Relaxed structures from a DFT study of these cases:
- MoO2Cl2 adsorbed on a full inhibitor layer of trimethoxy(phenyl)silane (bound by SiPh(OMe)3 → SiC8H11O2* + CH3O*; 1.1 per nm²) on bare TiN(100)
- MoO2Cl2 adsorbed on a full inhibitor layer of trimethoxy(phenyl)silane (bound by SiPh(OMe)3 → SiC8H11O2* + CH3O*; 1.1 per nm²), less one molecule per cell, on bare TiN(100)
- the reaction MoO2Cl2 → MoO2Cl* + Cl* at a full inhibitor layer of trimethoxy(phenyl)silane (bound by SiPh(OMe)3 → SiC8H11O2* + CH3O*; 1.1 per nm²), less one molecule per cell, on bare TiN(100)

They can include metastable forms and reference structures, such as a clean host or a free molecule. Learned potentials proposed many of the starting structures, and made any amorphous part.

A slab (C9Cl2H14MoN80O5SiTi80), relaxed in r2SCAN+rVV10 with the first 80 atoms held:
192
Lattice="13.3585 0 0 0 13.3585 0 0 0 25" pbc="T T F"
N 0 0 6
N 6.679 0 6
Ti 4.676 0.668 6
Ti 11.355 0.668 6
N 2.672 1.336 6
N 9.351 1.336 6
Ti 0.668 2.004 6
Ti 7.347 2.004 6
N 5.343 2.672 6
N 12.023 2.672 6
Ti 3.34 3.34 6
Ti 10.019 3.34 6
N 1.336 4.008 6
N 8.015 4.008 6
Ti 6.011 4.676 6
Ti 12.691 4.676 6
N 4.008 5.343 6
N 10.687 5.343 6
Ti 2.004 6.011 6
Ti 8.683 6.011 6
N 0 6.679 6
N 6.679 6.679 6
Ti 4.676 7.347 6
Ti 11.355 7.347 6
N 2.672 8.015 6
N 9.351 8.015 6
Ti 0.668 8.683 6
Ti 7.347 8.683 6
N 5.343 9.351 6
N 12.023 9.351 6
Ti 3.34 10.019 6
Ti 10.019 10.019 6
N 1.336 10.687 6
N 8.015 10.687 6
Ti 6.011 11.355 6
Ti 12.691 11.355 6
N 4.008 12.023 6
N 10.687 12.023 6
Ti 2.004 12.691 6
Ti 8.683 12.691 6
Ti 0 0 8.112
Ti 6.679 0 8.112
N 4.676 0.668 8.112
N 11.355 0.668 8.112
Ti 2.672 1.336 8.112
Ti 9.351 1.336 8.112
N 0.668 2.004 8.112
N 7.347 2.004 8.112
Ti 5.343 2.672 8.112
Ti 12.023 2.672 8.112
N 3.34 3.34 8.112
N 10.019 3.34 8.112
Ti 1.336 4.008 8.112
Ti 8.015 4.008 8.112
N 6.011 4.676 8.112
N 12.691 4.676 8.112
Ti 4.008 5.343 8.112
Ti 10.687 5.343 8.112
N 2.004 6.011 8.112
N 8.683 6.011 8.112
Ti 0 6.679 8.112
Ti 6.679 6.679 8.112
N 4.676 7.347 8.112
N 11.355 7.347 8.112
Ti 2.672 8.015 8.112
Ti 9.351 8.015 8.112
N 0.668 8.683 8.112
N 7.347 8.683 8.112
Ti 5.343 9.351 8.112
Ti 12.023 9.351 8.112
N 3.34 10.019 8.112
N 10.019 10.019 8.112
Ti 1.336 10.687 8.112
Ti 8.015 10.687 8.112
N 6.011 11.355 8.112
N 12.691 11.355 8.112
Ti 4.008 12.023 8.112
Ti 10.687 12.023 8.112
N 2.004 12.691 8.112
N 8.683 12.691 8.112
N -0.001 -0.001 10.235
N 6.681 0.003 10.238
Ti 4.675 0.681 10.205
N 2.678 1.341 10.236
N 9.345 1.341 10.245
Ti 0.669 2 10.21
Ti 7.338 2.031 10.223
N 12.019 2.67 10.236
Ti 10.007 3.331 10.223
Ti 3.375 3.357 10.229
N 1.347 4.009 10.234
Ti 12.691 4.67 10.23
N 10.678 5.346 10.233
Ti 2.018 6.008 10.207
Ti 8.648 5.995 10.215
N 0.002 6.678 10.235
Ti 4.69 7.315 10.229
Ti 11.35 7.349 10.204
N 2.678 8.011 10.237
N 9.348 8.011 10.235
Ti 0.667 8.683 10.211
Ti 7.34 8.669 10.208
N 5.342 9.344 10.237
N 12.023 9.349 10.233
Ti 3.344 10.013 10.213
Ti 10.023 10.034 10.231
N 1.335 10.683 10.236
N 8.013 10.685 10.235
Ti 6.013 11.354 10.209
Ti 12.678 11.365 10.235
N 4.009 12.024 10.234
N 10.689 12.026 10.241
Ti 1.997 12.688 10.228
Ti 8.704 12.701 10.238
Ti 11.357 0.665 10.262
N 5.344 2.675 10.268
N 8.011 4.01 10.26
Ti 6.008 4.678 10.254
N 4.01 5.343 10.271
N 6.677 6.677 10.27
Ti 2.668 1.355 12.233
Ti 12.083 2.773 12.231
Ti 1.342 4.009 12.225
Ti 10.686 5.359 12.217
Ti 13.353 6.671 12.223
Ti 2.662 8.018 12.225
Ti 9.367 8.028 12.223
Ti 12.046 9.325 12.223
Ti 5.33 9.364 12.227
Ti 1.341 10.667 12.224
Ti 7.993 10.681 12.222
Ti 3.997 12.022 12.222
Ti 0.117 13.341 12.243
Ti 6.671 13.326 12.223
Ti 9.239 1.391 12.277
N 0.676 2.008 12.328
N 3.321 3.333 12.34
N 10.033 3.358 12.331
N 6.001 4.685 12.334
N 1.986 6.023 12.316
N 8.705 6.031 12.327
N 4.661 7.372 12.332
Ti 10.651 11.883 12.284
N 4.671 0.647 12.368
N 7.341 1.984 12.352
Ti 5.33 2.585 12.439
Ti 8.022 4.039 12.419
N 12.697 4.692 12.401
Ti 3.99 5.34 12.415
Ti 6.703 6.766 12.435
N 11.357 7.348 12.379
N 0.671 8.676 12.387
N 7.345 8.698 12.368
N 3.339 10.013 12.382
N 10.016 9.994 12.408
N 12.705 11.342 12.385
N 6.005 11.352 12.383
N 2.02 12.678 12.385
N 8.672 12.685 12.372
N 11.366 0.674 12.564
Si 11.141 0.537 14.247
O 5.471 2.943 14.317
O 6.598 6.39 14.317
O 8.055 4.075 14.426
O 9.731 1.362 14.515
O 10.82 12.292 14.528
Mo 6.059 4.665 14.631
H 10.037 4.229 14.878
Cl 3.72 5.449 14.881
H 0.366 12.661 15.036
C 12.642 1.178 15.116
C 0.439 0.38 15.168
C 9.073 4.602 15.247
H 9.061 5.698 15.211
H 12.141 10.834 15.153
C 12.79 2.563 15.312
H 11.913 3.205 15.299
H 2.577 0.314 15.412
C 1.698 0.948 15.373
H 7.927 1.79 15.383
H 8.426 0.072 15.494
C 1.828 2.325 15.527
C 0.689 3.129 15.513
C 11.282 11.393 15.535
C 8.761 1.111 15.55
H 2.808 2.774 15.657
H 0.79 4.2 15.659
H 10.474 10.702 15.77
H 8.929 4.284 16.282
H 11.572 11.94 16.434
H 9.205 1.308 16.527
Cl 6.251 4.512 16.967

A slab (C9Cl2H14MoN80O5SiTi80), relaxed in r2SCAN+rVV10 with the first 80 atoms held:
192
Lattice="13.3585 0 0 0 13.3585 0 0 0 25" pbc="T T F"
N 0 0 6
N 6.679 0 6
Ti 4.676 0.668 6
Ti 11.355 0.668 6
N 2.672 1.336 6
N 9.351 1.336 6
Ti 0.668 2.004 6
Ti 7.347 2.004 6
N 5.343 2.672 6
N 12.023 2.672 6
Ti 3.34 3.34 6
Ti 10.019 3.34 6
N 1.336 4.008 6
N 8.015 4.008 6
Ti 6.011 4.676 6
Ti 12.691 4.676 6
N 4.008 5.343 6
N 10.687 5.343 6
Ti 2.004 6.011 6
Ti 8.683 6.011 6
N 0 6.679 6
N 6.679 6.679 6
Ti 4.676 7.347 6
Ti 11.355 7.347 6
N 2.672 8.015 6
N 9.351 8.015 6
Ti 0.668 8.683 6
Ti 7.347 8.683 6
N 5.343 9.351 6
N 12.023 9.351 6
Ti 3.34 10.019 6
Ti 10.019 10.019 6
N 1.336 10.687 6
N 8.015 10.687 6
Ti 6.011 11.355 6
Ti 12.691 11.355 6
N 4.008 12.023 6
N 10.687 12.023 6
Ti 2.004 12.691 6
Ti 8.683 12.691 6
Ti 0 0 8.112
Ti 6.679 0 8.112
N 4.676 0.668 8.112
N 11.355 0.668 8.112
Ti 2.672 1.336 8.112
Ti 9.351 1.336 8.112
N 0.668 2.004 8.112
N 7.347 2.004 8.112
Ti 5.343 2.672 8.112
Ti 12.023 2.672 8.112
N 3.34 3.34 8.112
N 10.019 3.34 8.112
Ti 1.336 4.008 8.112
Ti 8.015 4.008 8.112
N 6.011 4.676 8.112
N 12.691 4.676 8.112
Ti 4.008 5.343 8.112
Ti 10.687 5.343 8.112
N 2.004 6.011 8.112
N 8.683 6.011 8.112
Ti 0 6.679 8.112
Ti 6.679 6.679 8.112
N 4.676 7.347 8.112
N 11.355 7.347 8.112
Ti 2.672 8.015 8.112
Ti 9.351 8.015 8.112
N 0.668 8.683 8.112
N 7.347 8.683 8.112
Ti 5.343 9.351 8.112
Ti 12.023 9.351 8.112
N 3.34 10.019 8.112
N 10.019 10.019 8.112
Ti 1.336 10.687 8.112
Ti 8.015 10.687 8.112
N 6.011 11.355 8.112
N 12.691 11.355 8.112
Ti 4.008 12.023 8.112
Ti 10.687 12.023 8.112
N 2.004 12.691 8.112
N 8.683 12.691 8.112
N 6.678 0.006 10.242
N 13.357 0.002 10.232
Ti 4.666 0.654 10.217
N 2.677 1.334 10.238
N 9.346 1.334 10.243
Ti 0.671 1.997 10.209
Ti 7.365 2.027 10.224
N 5.341 2.669 10.238
N 12.015 2.669 10.239
Ti 9.995 3.343 10.225
Ti 3.339 3.352 10.218
N 1.34 4.018 10.237
Ti 6.036 4.669 10.208
Ti 12.689 4.66 10.232
N 4.015 5.343 10.239
N 10.69 5.346 10.234
Ti 2.012 6.041 10.215
Ti 8.68 5.976 10.211
N 0.002 6.685 10.238
N 6.678 6.683 10.235
Ti 11.355 7.349 10.209
Ti 4.647 7.354 10.216
N 9.353 8.008 10.234
Ti 0.711 8.696 10.2
Ti 7.361 8.7 10.217
N 5.345 9.348 10.234
N 12.026 9.347 10.238
Ti 9.999 10.042 10.22
Ti 6.012 11.349 10.22
Ti 12.691 11.361 10.225
N 10.689 12.026 10.245
Ti 2.012 12.665 10.225
Ti 8.685 12.676 10.236
Ti 11.342 0.675 10.257
N 8.012 4.008 10.263
N 2.677 8.013 10.259
Ti 3.328 10.011 10.297
N 1.335 10.687 10.268
N 8.011 10.688 10.259
N 4.011 12.016 10.266
Ti 0.098 0.002 12.225
Ti 2.684 1.378 12.23
Ti 5.359 2.671 12.226
Ti 12.085 2.772 12.237
Ti 1.352 4.002 12.23
Ti 4.001 5.342 12.225
Ti 10.673 5.361 12.225
Ti 0.001 6.66 12.223
Ti 6.696 6.653 12.215
Ti 9.349 8.042 12.226
Ti 5.449 9.324 12.215
Ti 12.029 9.32 12.213
Ti 6.666 13.328 12.228
Ti 9.231 1.405 12.282
N 0.676 2.017 12.33
N 10.03 3.359 12.33
N 5.997 4.687 12.346
N 8.688 6.023 12.343
N 4.703 7.337 12.337
N 7.359 8.648 12.344
N 0.633 8.656 12.299
N 6.017 11.354 12.304
N 12.651 11.365 12.311
Ti 10.64 11.888 12.286
N 2.002 12.718 12.347
N 8.671 12.701 12.345
N 4.678 0.681 12.362
N 7.321 2.007 12.375
N 3.348 3.349 12.387
N 12.697 4.693 12.392
N 2.01 6.003 12.359
N 11.358 7.343 12.379
N 3.42 9.99 12.377
N 10.028 9.988 12.367
Ti 8.005 10.694 12.437
Ti 3.991 12.059 12.365
Ti 2.665 8.014 12.537
Ti 1.281 10.684 12.494
N 11.358 0.686 12.55
Ti 8.003 4.036 12.557
Si 11.116 0.53 14.235
Mo 2.761 10.045 14.342
O 8.098 4.082 14.407
O 2.723 8.178 14.446
O 9.684 1.322 14.488
O 1.071 10.659 14.511
O 10.868 12.282 14.479
H 10.028 4.694 14.835
Cl 7.894 10.623 14.821
Cl 4.204 11.883 14.945
C 12.556 1.264 15.118
H 0.408 12.812 15.109
C 0.396 0.537 15.229
H 11.678 3.236 15.226
C 9 4.713 15.249
H 12.22 10.9 15.216
C 12.597 2.659 15.29
H 8.334 13.345 15.345
H 7.917 1.74 15.415
H 8.733 5.767 15.411
C 8.711 1 15.504
C 1.6 1.193 15.484
C 0.444 3.311 15.541
C 11.285 11.377 15.518
H 2.513 0.612 15.57
C 1.625 2.578 15.626
H 10.483 10.652 15.645
H 0.46 4.388 15.671
H 2.565 3.086 15.813
H 9.037 4.213 16.226
H 11.438 11.929 16.446
H 9.176 1.075 16.489
